Relaxed structures from a DFT study of a Si vacancy near the interface of HfO2/SiO2 on Si0.75Ge0.25(001) strained to Si

They can include metastable forms and reference structures, such as a clean host or a free molecule. Learned potentials proposed many of the starting structures, and made any amorphous part.

A periodic cell (Ge22H4Hf33O130Si99), relaxed in r2SCAN:
288
Lattice="10.8885 0 0 0 10.8885 0 1.0626 -0.3853 38.1647" pbc="T T T"
O 2.884 2.685 0.106
O 8.353 8.058 0.167
Si 9.506 9.206 0.238
Si 1.621 1.684 0.343
Si 4.079 3.794 0.255
Si 2.027 6.999 0.31
Si 4.109 9.326 0.344
Si 7.23 6.916 0.432
Si 7.525 1.737 0.512
Si 9.169 3.501 0.532
Si 0.276 8.066 1.544
Ge 2.848 -0.012 1.592
Si 5.705 2.699 1.657
Si 3.089 5.434 1.667
Ge 5.622 8.104 1.688
Si 8.534 10.868 1.672
Ge 0.099 2.673 1.8
Ge 8.32 5.316 1.778
Si 4.327 1.293 2.994
Ge 1.593 4.123 3.041
Si 9.84 6.704 3.011
Si 1.554 9.439 3.029
Ge 7.059 9.531 3.026
Si 9.802 1.211 3.217
Si 6.95 4.006 3.197
Si 4.363 6.719 3.156
Ge 2.965 2.651 4.418
Si 2.948 8.109 4.435
Ge 8.437 8.071 4.409
Si 5.649 10.84 4.436
Si 8.393 2.625 4.493
Si 0.233 5.409 4.488
Si 0.286 10.757 4.53
Si 5.677 5.387 4.576
Si 7.032 1.26 5.818
Si 1.604 6.743 5.815
Si 9.778 9.421 5.843
Si 4.33 9.451 5.845
Si 1.626 1.276 5.872
Si 4.295 4.01 5.854
Si 9.78 4.004 5.868
Si 7.076 6.74 5.896
Si 3.01 -0.049 7.241
Ge 5.678 2.625 7.194
Ge 2.934 5.372 7.244
Ge 0.215 8.033 7.229
Ge 8.39 10.769 7.231
Si 0.252 2.623 7.258
Si 8.448 5.392 7.26
Si 5.697 8.094 7.264
Si 9.775 1.241 8.622
Si 4.378 1.278 8.641
Ge 7.049 4.014 8.622
Si 4.354 6.697 8.635
Ge 1.612 9.441 8.592
Si 1.587 3.998 8.664
Si 9.761 6.722 8.705
Si 7.054 9.412 8.695
Si 5.74 -0.058 10.041
Ge 8.399 2.585 10.037
Si 3.067 2.693 9.977
Si 5.679 5.346 10.044
Ge 2.994 8.063 10.031
Si 11.077 10.725 9.988
Si 11.105 5.344 10.056
Si 8.406 8.069 10.126
Si 1.699 1.2 11.098
Si 9.721 3.985 11.403
Si 1.579 6.711 11.415
Si 4.418 9.441 11.359
Si 7.048 1.264 11.53
Si 4.401 4.005 11.516
Si 7.028 6.635 11.454
Si 9.748 9.46 11.55
Ge 0.36 2.506 12.434
Ge 2.981 -0.063 12.603
Si 3.022 5.46 12.775
Ge 5.746 8.101 12.815
Si 11.084 7.976 12.857
Si 8.435 0.03 12.996
Si 5.728 2.589 12.998
Ge 8.229 5.139 12.952
Ge 1.677 3.903 13.883
Si 1.6 9.499 13.986
Si 4.316 1.148 14.183
Si 9.955 1.526 14.151
Si 9.727 6.518 14.217
Si 4.255 6.859 14.237
Ge 7.11 9.428 14.413
O 9.622 3.056 14.801
Si 6.884 3.752 14.789
Si 10.581 4.442 14.991
Si 2.731 2.405 15.325
Si 0.57 0.18 15.409
Si 3.251 8.695 15.453
Si 5.112 10.262 15.513
Si 5.778 5.712 15.608
Si 8.27 7.689 15.676
O 1.665 1.299 15.892
O 7.042 6.669 16.027
O 7.358 2.847 16.157
H 10.803 4.493 16.422
O 3.091 3.313 16.631
O 11.186 10.221 16.791
O 2.468 8.592 16.927
H 5.342 10.71 16.917
O 4.944 5.547 17.002
O 8.906 8.108 17.131
Si 7.572 2.874 17.812
Si 1.275 9.34 17.762
O 9.057 3.516 18.142
O 10.044 5.94 18.067
Si 2.517 3.382 18.15
O 0.97 3.891 18.222
O 6.239 3.65 18.305
Si 5.105 4.791 18.408
Si 9.776 7.504 18.364
O 11.205 8.249 18.468
Si 10.352 4.436 18.61
O 7.44 1.506 18.709
O 2.683 1.905 18.758
O 3.621 4.33 18.891
O 1.965 10.26 18.898
O 5.751 5.764 19.527
Si 2.043 0.777 19.702
O 8.947 7.707 19.769
O 11.432 1.309 20.043
O 6.622 10.175 19.986
Si 7.447 0.703 20.151
O 10.425 4.574 20.208
O 9.038 0.435 20.443
Si 6.3 5.287 20.983
O 2.902 0.612 21.051
Si 10.306 1.108 21.159
O 7.744 4.625 21.214
Si 9.159 8.038 21.346
Hf 5.986 8.9 21.343
O 6.944 1.37 21.552
O 5.231 4.214 21.598
O 10.347 8.997 21.647
O 6.335 6.752 21.701
O 3.223 5.831 21.789
Hf 9.63 4.513 21.942
O 9.979 2.481 22.03
O 4.154 8.308 22.036
O 7.819 8.666 22.131
O 9.285 6.647 22.23
O 1.541 7.779 22.243
O 2.781 3.219 22.31
Si 3.83 4.433 22.337
O 10.89 0.316 22.455
Si 2.999 7.262 22.491
O 5.408 10.339 22.624
Hf 3.088 1.101 22.946
O 11.233 4.877 23.237
Hf 0.651 9.292 23.22
O 2.537 10.017 23.41
Hf 6.543 0.971 23.508
Hf 7.53 6.704 23.479
O 4.859 2.03 23.664
O 1.501 1.866 23.831
O 3.785 4.666 23.99
O 6.421 5.071 23.955
Hf 10.367 1.589 24.079
O 8.34 2.053 24.054
O 8.806 4.923 24.082
O 3.318 7.269 24.163
O 5.855 7.678 24.236
Hf 4.438 9.257 24.208
Hf 1.779 3.888 24.285
Hf 10.384 6.094 24.839
O 11.426 7.888 24.753
O 10.604 -0.232 24.859
O 8.699 7.519 24.919
O 6.199 10.262 24.93
Hf 7.45 3.666 25.145
Hf 4.997 5.982 25.127
O 3.674 0.414 25.151
O 10.946 3.134 25.379
O 6.54 1.748 25.61
O 1.338 5.545 25.564
Hf 4.511 2.252 25.825
O 2.671 3.054 25.997
O 5.541 4.071 26.071
Hf 2.121 7.38 26.113
O 3.685 8.843 26.113
O 6.677 6.311 26.467
O 3.712 6.089 26.636
O 8.576 9.814 26.631
O 9.761 6.049 26.727
Hf 6.795 -0.182 26.81
Hf 8.269 7.634 26.913
Hf 10.496 10.462 26.907
O 1.428 0.822 26.973
O 7.956 3.795 27.036
O 1.253 9.164 26.984
Hf 2.997 10.524 27.015
O 9.894 1.495 27.146
Hf 0.908 2.761 27.269
O 4.664 0.939 27.451
O 6.452 8.895 27.659
Hf 6.482 4.958 28.039
O 1.899 6.945 28.183
O 9.941 7.991 28.151
O 7.228 1.179 28.271
O 10.357 3.951 28.324
O 2.216 3.836 28.431
Hf 8.845 2.528 28.499
O 4.88 3.713 28.608
Hf 3.344 5.526 28.619
O 8.003 6.206 28.691
Hf 9.936 5.895 28.871
O 5.192 6.446 28.966
O 2.76 9.756 28.976
O 10.607 10.375 28.997
Hf 11.697 8.549 29.102
Hf 5.576 1.907 29.333
O 0.904 1.913 29.482
O 7.279 3.496 29.54
Hf 5.742 8.392 29.504
O 5.382 10.537 29.795
O 3.701 1.54 30.015
O 11.042 6.974 30.241
Hf 2.346 3.014 30.317
O 9.248 1.89 30.39
O 2.872 5.156 30.504
O 7.353 8.249 30.492
Hf 3.571 10.394 30.648
Hf 10.885 0.524 30.709
O 9.531 4.668 30.893
O 4.39 8.511 31.018
O 0.919 9.388 31.012
O 5.848 2.507 31.379
Hf 7.92 3.257 31.529
O 1.933 0.877 31.738
O 1.06 3.709 31.797
Si 10.575 4.515 32.109
Si 7.698 8.434 32.061
O 3.518 3.42 32.184
O 7.069 4.936 32.229
O 9.163 7.878 32.319
Hf 11.154 7.895 32.279
O 9.879 0.109 32.404
O 2.387 7.237 32.399
O 7.452 9.98 32.445
Hf 2.513 5.207 32.593
Si 4.827 2.62 32.654
O 7.817 1.73 32.779
O 11.228 5.839 32.755
O 3.194 9.857 32.839
O 6.503 7.609 32.889
O 4.238 1.143 33.02
Si 8.409 0.263 33.06
Si 2.73 0.495 33.128
O 4.724 5.968 33.076
Hf 4.044 7.975 33.098
O 9.78 3.591 33.221
Si 6.374 5.959 33.235
O 5.427 3.317 34.006
O 11.179 8.708 34.094
O 1.914 0.789 34.454
O 2.447 5.188 34.555
O 8.28 0.062 34.684
O 7.178 5.854 34.655
Si 9.991 3.428 34.882
O 3.418 7.603 34.961
O 11.517 2.883 35.241
O 8.805 2.491 35.423
O 9.633 4.902 35.428
O 9.255 7.454 35.415
O 3.494 2.524 35.499
Si 5.123 2.775 35.533
Si 10.759 8.112 35.528
O 6.21 1.546 35.648
Si 1.961 1.947 35.599
Si 8.481 6.046 35.624
Si 2.451 6.431 35.589
Si 7.822 1.222 35.711
O 11.828 6.949 35.869
O 5.462 3.736 36.814
O 10.827 9.158 36.806
O 1.878 1.231 37.054
O 2.861 5.842 37.056
O 7.874 5.946 37.13
O 8.137 0.743 37.215
H 5.837 9.522 37.312
H 10.722 3.56 37.379
O 4.063 7.844 38.014

A periodic cell (Ge22H4Hf33O130Si99), relaxed in r2SCAN:
288
Lattice="10.8885 0 0 0 10.8885 0 1.0626 -0.3853 38.1647" pbc="T T T"
O 2.854 2.723 0.1
Si 4.057 3.823 0.247
O 8.326 8.09 0.155
Si 9.484 9.233 0.228
Si 1.599 1.713 0.344
Si 2.007 7.028 0.308
Si 4.083 9.357 0.33
Si 7.211 6.942 0.427
Si 7.505 1.766 0.508
Si 9.147 3.533 0.522
Si 0.253 8.099 1.532
Ge 2.829 0.021 1.585
Si 5.682 2.732 1.644
Si 8.514 0.01 1.662
Si 3.071 5.467 1.659
Ge 5.598 8.136 1.673
Ge 0.074 2.71 1.795
Ge 8.305 5.348 1.773
Si 4.302 1.333 2.985
Ge 1.567 4.167 3.031
Si 9.819 6.747 3.002
Si 1.526 9.477 3.016
Ge 7.03 9.569 3.013
Si 4.337 6.757 3.147
Si 9.771 1.247 3.208
Si 6.922 4.041 3.182
Si 5.623 -0.007 4.425
Ge 2.939 2.695 4.404
Si 2.919 8.15 4.42
Ge 8.412 8.114 4.396
Si 8.352 2.656 4.481
Si 0.214 5.46 4.479
Si 0.258 10.798 4.515
Si 5.654 5.427 4.559
Si 6.991 1.299 5.824
Si 4.272 4.053 5.839
Si 9.741 4.051 5.827
Si 1.582 6.797 5.817
Si 4.296 9.496 5.824
Si 9.749 9.469 5.83
Si 1.59 1.325 5.85
Si 7.046 6.786 5.876
Si 2.974 -0.001 7.212
Si 0.208 2.686 7.215
Ge 5.629 2.665 7.203
Ge 2.93 5.425 7.233
Si 8.411 5.422 7.225
Si 5.67 8.148 7.24
Ge 11.071 8.092 7.228
Ge 8.362 10.808 7.231
Si 4.306 1.317 8.642
Si 9.734 1.325 8.594
Si 1.548 4.051 8.611
Ge 7.018 4.061 8.611
Si 4.356 6.755 8.628
Ge 1.574 9.522 8.584
Si 9.716 6.749 8.666
Si 7.014 9.451 8.693
Si 11.038 -0.051 9.964
Si 5.716 0.019 10.03
Ge 8.36 2.644 10.046
Si 2.961 2.737 9.958
Si 11.092 5.401 10.003
Ge 2.978 8.131 9.989
Si 5.665 5.385 10.052
Si 8.346 8.045 10.104
Si 1.589 1.314 11.182
Si 4.397 9.5 11.325
Si 4.34 4.015 11.439
Si 9.724 4.06 11.365
Si 1.55 6.79 11.35
Si 9.668 9.52 11.412
Si 7.046 6.587 11.537
Si 6.945 1.396 11.553
Ge 3.001 0.047 12.57
Ge 11.099 2.595 12.578
Si 2.962 5.477 12.678
Si 11.094 8.173 12.71
Ge 5.704 8.113 12.791
Si 8.302 -0.036 12.869
Si 5.711 2.855 13.028
Ge 8.413 5.152 13.077
Ge 1.598 4.035 13.908
Si 1.599 9.606 13.904
Si 4.312 1.305 14.119
Si 9.709 1.372 14.106
Si 9.821 6.824 14.114
Si 4.134 6.918 14.148
Ge 7.005 9.458 14.401
Si 8.751 3.301 15.128
Si 0.498 0.22 15.344
Si 2.66 2.464 15.265
Si 11.074 5.277 15.287
Si 5.716 5.728 15.42
Si 3.2 8.779 15.41
Si 5.042 10.386 15.462
Si 8.232 7.724 15.595
O 7.091 6.522 15.726
O 1.548 1.382 15.803
O 9.948 4.173 15.846
O 7.837 2.771 16.399
H 0.983 5.843 16.397
O 3.078 3.296 16.6
O 11.124 10.257 16.726
H 5.286 -0.104 16.879
O 5.151 5.298 16.866
O 2.405 8.638 16.867
O 8.759 7.988 17.136
Si 1.198 9.366 17.703
Si 7.761 2.788 18.038
Si 2.546 3.38 18.123
O 10.002 5.897 18.128
O 1.01 3.935 18.195
O 6.33 3.484 18.346
Si 5.231 4.659 18.349
Si 9.708 7.471 18.355
O 11.119 8.26 18.373
O 9.166 3.448 18.552
O 7.554 1.384 18.824
O 2.673 1.907 18.753
O 3.715 4.295 18.816
Si 10.444 4.459 18.752
O 1.892 10.269 18.851
O 5.859 5.677 19.444
Si 2.023 0.769 19.68
O 8.939 7.711 19.788
O 11.419 1.315 20.032
O 6.651 10.088 20.04
Si 7.505 0.587 20.247
O 10.659 4.698 20.327
O 9.084 0.299 20.561
Si 6.358 5.239 20.937
O 2.886 0.573 21.024
Si 10.344 1.065 21.188
O 7.805 4.581 21.181
Si 9.171 8.011 21.369
Hf 5.995 8.835 21.397
O 6.987 1.291 21.616
O 5.266 4.192 21.564
O 6.369 6.7 21.662
O 10.357 8.967 21.69
O 3.239 5.787 21.794
O 9.999 2.447 22.036
Hf 9.681 4.488 21.962
O 4.154 8.258 22.032
O 9.302 6.61 22.237
O 7.835 8.616 22.183
O 2.828 3.171 22.293
Si 3.869 4.392 22.323
O 1.547 7.731 22.267
O 10.988 0.299 22.468
Si 3.007 7.214 22.503
O 5.399 10.302 22.657
Hf 3.114 1.06 22.923
Hf 0.676 9.256 23.243
O 11.266 4.841 23.269
O 2.565 9.978 23.417
Hf 7.554 6.666 23.482
Hf 6.564 0.909 23.558
O 4.881 1.983 23.676
O 1.553 1.842 23.85
O 3.821 4.621 23.981
O 6.448 5.031 23.954
Hf 10.407 1.561 24.093
O 8.376 2.006 24.083
O 8.835 4.885 24.087
O 3.332 7.228 24.175
O 5.866 7.638 24.207
Hf 4.44 9.223 24.234
Hf 1.82 3.856 24.3
O 11.446 7.852 24.778
Hf 10.408 6.057 24.861
O 8.715 7.477 24.928
O 10.625 10.625 24.867
O 6.216 10.206 24.961
Hf 7.476 3.626 25.147
Hf 5.019 5.943 25.126
O 3.696 0.368 25.17
O 10.977 3.097 25.39
O 6.561 1.705 25.628
O 1.362 5.506 25.589
Hf 4.528 2.214 25.831
O 2.698 3.028 26.017
O 5.565 4.032 26.068
Hf 2.142 7.342 26.134
O 3.703 8.803 26.138
O 6.689 6.286 26.465
O 3.738 6.049 26.643
O 8.595 9.784 26.643
O 9.778 6.016 26.743
Hf 6.814 -0.217 26.837
Hf 8.286 7.603 26.923
Hf 10.513 10.434 26.921
O 1.446 0.794 26.982
O 7.976 3.768 27.038
O 1.27 9.136 26.998
Hf 3.012 10.493 27.03
O 9.911 1.467 27.158
Hf 0.927 2.733 27.287
O 4.68 0.912 27.465
O 6.471 8.859 27.675
Hf 6.498 4.931 28.036
O 1.927 6.92 28.199
O 9.959 7.962 28.16
O 7.245 1.152 28.289
O 10.373 3.925 28.334
O 2.23 3.809 28.447
Hf 8.861 2.503 28.508
O 4.894 3.692 28.606
Hf 3.366 5.493 28.63
O 8.014 6.183 28.691
Hf 9.947 5.867 28.887
O 5.211 6.417 28.976
O 2.77 9.735 28.993
O 10.616 10.348 29.006
Hf 0.823 8.523 29.113
Hf 5.587 1.887 29.338
O 0.914 1.886 29.487
O 7.29 3.475 29.542
Hf 5.753 8.362 29.516
O 5.396 10.513 29.802
O 3.714 1.521 30.023
Hf 2.35 2.988 30.332
O 11.058 6.948 30.25
O 9.261 1.876 30.401
O 2.887 5.13 30.515
O 7.365 8.225 30.5
Hf 10.892 0.501 30.719
Hf 3.589 10.377 30.658
O 9.535 4.66 30.888
O 4.399 8.49 31.026
O 0.918 9.369 31.022
O 5.849 2.5 31.381
Hf 7.923 3.243 31.535
O 1.939 0.862 31.742
O 1.057 3.694 31.8
Si 10.574 4.504 32.108
Si 7.703 8.413 32.07
O 3.51 3.396 32.199
O 7.07 4.924 32.227
O 9.166 7.853 32.328
Hf 11.158 7.878 32.287
O 9.88 0.095 32.413
O 2.389 7.22 32.403
O 7.458 9.959 32.452
Hf 2.513 5.19 32.602
Si 4.829 2.605 32.658
O 7.812 1.711 32.775
O 11.23 5.822 32.763
O 3.199 9.842 32.843
O 6.502 7.592 32.893
O 4.247 1.124 33.022
Si 8.409 0.248 33.065
Si 2.736 0.48 33.133
O 4.722 5.95 33.081
Hf 4.047 7.958 33.104
O 9.766 3.584 33.214
Si 6.372 5.942 33.237
O 5.429 3.311 34.004
O 11.178 8.708 34.091
O 1.916 0.779 34.455
O 2.442 5.184 34.563
O 8.27 0.057 34.689
O 7.176 5.84 34.656
Si 9.98 3.424 34.877
O 3.414 7.597 34.962
O 11.507 2.877 35.226
O 8.791 2.491 35.413
O 9.63 4.901 35.421
O 9.25 7.452 35.407
O 3.486 2.524 35.489
Si 5.113 2.776 35.532
Si 10.751 8.117 35.526
Si 1.953 1.946 35.594
Si 8.478 6.044 35.623
Si 2.442 6.431 35.593
Si 7.81 1.222 35.711
O 6.197 1.546 35.651
O 11.82 6.954 35.869
O 5.448 3.749 36.803
O 10.813 9.171 36.794
O 1.862 1.244 37.053
O 2.85 5.852 37.062
O 7.869 5.953 37.127
O 8.126 0.753 37.215
H 5.807 9.553 37.296
H 10.701 3.588 37.366
O 4.034 7.878 38.001

A periodic cell (Ge22H4Hf33O130Si99), relaxed in r2SCAN:
288
Lattice="10.8885 0 0 0 10.8885 0 1.0626 -0.3853 38.1647" pbc="T T T"
O 2.756 2.775 0.092
O 8.221 8.148 0.136
Si 3.973 3.858 0.242
Si 9.401 9.268 0.215
Si 1.513 1.752 0.338
Si 1.916 7.057 0.308
Si 3.97 9.402 0.31
Si 7.126 6.983 0.41
Si 7.419 1.803 0.505
Si 9.046 3.581 0.514
Si 0.15 8.128 1.524
Ge 2.726 0.064 1.577
Si 5.582 2.763 1.631
Ge 5.494 8.178 1.638
Si 8.424 0.049 1.651
Si 2.983 5.505 1.655
Ge 10.863 2.752 1.775
Ge 8.199 5.396 1.769
Si 4.186 1.384 2.975
Ge 1.455 4.219 3.011
Si 9.703 6.798 2.997
Si 1.411 9.526 3
Ge 6.917 9.619 2.985
Si 4.234 6.814 3.13
Si 9.662 1.3 3.193
Si 6.8 4.094 3.164
Si 5.505 0.042 4.398
Ge 2.812 2.746 4.389
Si 2.803 8.201 4.395
Ge 8.287 8.169 4.38
Si 0.138 -0.041 4.5
Si 8.235 2.716 4.451
Si 5.526 5.476 4.548
Si 10.985 5.507 4.462
Si 1.451 1.386 5.836
Si 6.86 1.373 5.782
Si 4.12 4.12 5.828
Si 9.613 4.105 5.806
Si 1.453 6.859 5.788
Si 9.617 9.531 5.817
Si 4.17 9.551 5.795
Si 6.921 6.838 5.854
Ge 8.224 0.008 7.188
Si 2.839 0.056 7.173
Ge 5.497 2.737 7.166
Si 10.947 2.744 7.211
Ge 2.755 5.484 7.227
Si 8.291 5.481 7.201
Ge 10.942 8.145 7.205
Si 5.532 8.195 7.205
Si 4.16 1.388 8.583
Si 9.566 1.401 8.595
Si 1.354 4.123 8.627
Ge 6.877 4.141 8.575
Si 4.199 6.812 8.591
Si 6.88 9.531 8.617
Ge 1.438 9.588 8.553
Si 9.592 6.803 8.65
Si 10.888 0.009 9.929
Si 5.558 0.066 9.942
Si 2.833 2.823 9.898
Ge 8.155 2.711 10.05
Si 5.525 5.472 10.005
Ge 2.822 8.185 9.957
Si 8.23 8.166 10.01
Si 10.872 5.444 10.085
Si 1.421 1.421 11.093
Si 4.24 9.585 11.26
Si 4.237 4.051 11.38
Si 1.417 6.849 11.352
Si 6.888 6.801 11.402
Si 9.552 9.566 11.398
Si 6.696 1.436 11.497
Si 9.386 4.144 11.486
Ge 2.817 0.114 12.46
Ge 10.94 2.697 12.505
Si 2.94 5.574 12.606
Ge 5.575 8.265 12.742
Si 8.086 0.007 12.759
Si 10.963 8.205 12.753
Si 5.553 2.898 13.022
Ge 7.959 5.435 13.101
Ge 1.499 4.157 13.762
Si 9.696 1.199 13.908
Si 1.666 9.539 13.871
Si 4.053 1.308 14.066
Si 4.242 6.846 14.134
Si 9.657 6.843 14.142
Ge 6.941 9.565 14.398
Si 6.114 5.736 15.127
Si 0.452 0.08 15.221
Si 2.381 2.544 15.171
Si 11.033 5.317 15.251
Si 3.275 8.684 15.353
Si 4.934 10.443 15.407
O 0.868 1.745 15.75
Si 8.262 7.903 15.683
Si 10.002 2.458 15.763
O 7.034 6.845 15.916
O 10.205 4.045 15.996
H 1.02 5.965 16.255
O 2.927 3.251 16.506
O 5.523 4.96 16.453
O 11.263 10.271 16.704
H 5.133 -0.006 16.822
O 2.467 8.572 16.814
O 9.104 1.89 16.984
O 8.925 8.076 17.189
O 7.032 3.429 17.723
Si 1.339 9.37 17.679
Si 5.761 4.423 17.964
Si 2.819 3.372 18.103
Si 8.35 2.639 18.23
O 10.239 5.952 18.189
O 1.394 4.129 18.419
Si 9.861 7.52 18.399
O 11.251 8.343 18.445
O 4.265 4.013 18.504
O 2.83 1.905 18.751
O 2.096 10.287 18.774
O 9.571 3.514 18.863
Si 10.797 4.611 18.938
O 7.679 1.57 19.219
O 6.28 5.356 19.207
Si 2.196 0.75 19.668
O 9.075 7.713 19.826
O 0.686 1.26 20.02
O 6.784 10.088 20.13
Si 7.681 0.531 20.447
O 10.948 4.928 20.5
O 9.27 0.203 20.628
Si 6.502 5.148 20.81
O 3.045 0.531 21.015
Si 10.529 1.014 21.204
O 7.927 4.519 21.239
Si 9.262 7.973 21.415
Hf 6.068 8.787 21.424
O 5.341 4.185 21.459
O 6.449 6.642 21.48
O 7.206 1.177 21.836
O 3.297 5.741 21.781
O 10.399 8.962 21.804
O 10.145 2.404 22.028
Hf 9.811 4.451 21.984
O 4.219 8.208 22.005
O 7.896 8.528 22.214
O 2.955 3.109 22.258
Si 3.969 4.352 22.281
O 9.404 6.565 22.261
O 1.617 7.702 22.277
O 11.21 0.283 22.48
Si 3.076 7.169 22.494
O 5.475 10.248 22.718
Hf 3.227 1.025 22.93
O 11.367 4.794 23.316
Hf 0.778 9.223 23.287
Hf 7.621 6.583 23.426
O 2.677 9.937 23.436
Hf 6.653 0.807 23.702
O 4.984 1.929 23.727
O 1.686 1.829 23.887
O 3.918 4.578 23.948
O 6.526 4.968 23.944
Hf 10.524 1.535 24.101
O 8.927 4.816 24.073
O 5.929 7.564 24.128
O 8.493 1.95 24.164
O 3.399 7.183 24.173
Hf 1.933 3.83 24.332
Hf 4.505 9.163 24.258
O 11.511 7.809 24.805
Hf 10.473 6.015 24.871
O 8.742 7.391 24.911
O 10.706 10.597 24.874
Hf 7.568 3.574 25.148
Hf 5.093 5.891 25.114
O 6.27 10.105 25.05
O 3.772 0.329 25.209
O 11.067 3.049 25.409
O 1.426 5.464 25.623
O 6.647 1.638 25.697
Hf 4.601 2.17 25.878
O 2.788 3.007 26.055
O 5.647 3.986 26.057
Hf 2.209 7.296 26.157
O 3.766 8.751 26.161
O 6.726 6.258 26.464
O 3.809 5.994 26.641
O 9.828 5.974 26.744
O 8.656 9.738 26.654
Hf 6.876 -0.272 26.914
Hf 8.338 7.553 26.915
Hf 10.57 10.404 26.934
O 1.508 0.758 26.995
O 8.04 3.736 27.047
O 1.328 9.1 27.012
Hf 3.069 10.45 27.047
O 9.968 1.433 27.187
Hf 0.982 2.694 27.309
O 4.742 0.862 27.505
O 6.54 8.798 27.715
Hf 6.545 4.891 28.023
O 1.998 6.888 28.216
O 10.017 7.916 28.161
O 7.308 1.107 28.348
O 10.428 3.896 28.348
Hf 8.915 2.477 28.529
O 2.276 3.766 28.471
O 4.943 3.64 28.575
Hf 3.418 5.444 28.638
O 8.057 6.151 28.679
Hf 9.988 5.835 28.897
O 5.259 6.364 28.992
O 2.809 9.703 29.015
O 10.655 10.311 29.013
Hf 0.869 8.489 29.126
Hf 5.63 1.857 29.355
O 0.945 1.845 29.492
O 7.325 3.446 29.547
Hf 5.784 8.306 29.538
O 5.441 10.472 29.82
O 3.754 1.495 30.04
O 11.101 6.915 30.26
O 9.305 1.865 30.424
Hf 2.372 2.949 30.354
O 2.934 5.092 30.524
O 7.394 8.172 30.519
Hf 10.917 0.468 30.733
Hf 3.636 10.351 30.671
O 9.548 4.656 30.878
O 4.423 8.455 31.041
O 0.93 9.343 31.036
O 5.858 2.501 31.391
Hf 7.941 3.231 31.543
O 1.96 0.845 31.743
O 1.06 3.68 31.795
Si 10.581 4.494 32.102
Si 7.718 8.377 32.089
O 3.501 3.361 32.223
O 7.075 4.91 32.219
O 9.178 7.812 32.348
Hf 11.169 7.858 32.299
O 9.89 0.071 32.423
O 2.396 7.202 32.408
O 7.474 9.926 32.458
Hf 2.52 5.172 32.605
Si 4.837 2.59 32.667
O 7.813 1.683 32.762
O 11.239 5.802 32.771
O 3.216 9.824 32.849
O 6.503 7.569 32.905
O 4.268 1.102 33.031
Si 8.415 0.225 33.068
Si 2.752 0.464 33.138
O 4.718 5.927 33.079
Hf 4.054 7.937 33.116
O 9.748 3.579 33.196
Si 6.368 5.916 33.233
O 5.422 3.314 34.007
O 11.17 8.712 34.09
O 1.91 0.768 34.445
O 2.433 5.176 34.567
O 8.252 0.052 34.692
O 7.161 5.812 34.654
Si 9.954 3.421 34.864
O 3.406 7.583 34.968
O 11.48 2.871 35.201
O 8.757 2.494 35.391
O 9.613 4.899 35.408
O 9.229 7.449 35.392
O 3.459 2.519 35.476
Si 5.084 2.78 35.532
Si 10.726 8.121 35.52
O 6.165 1.548 35.646
Si 1.925 1.943 35.576
Si 8.46 6.039 35.615
Si 2.419 6.426 35.593
Si 7.778 1.226 35.7
O 11.798 6.959 35.859
O 5.398 3.759 36.8
O 10.768 9.18 36.782
O 1.804 1.253 37.036
O 2.802 5.853 37.069
O 7.834 5.959 37.111
O 8.082 0.772 37.209
H 5.68 9.601 37.27
H 10.596 3.629 37.354
O 3.91 7.928 37.993
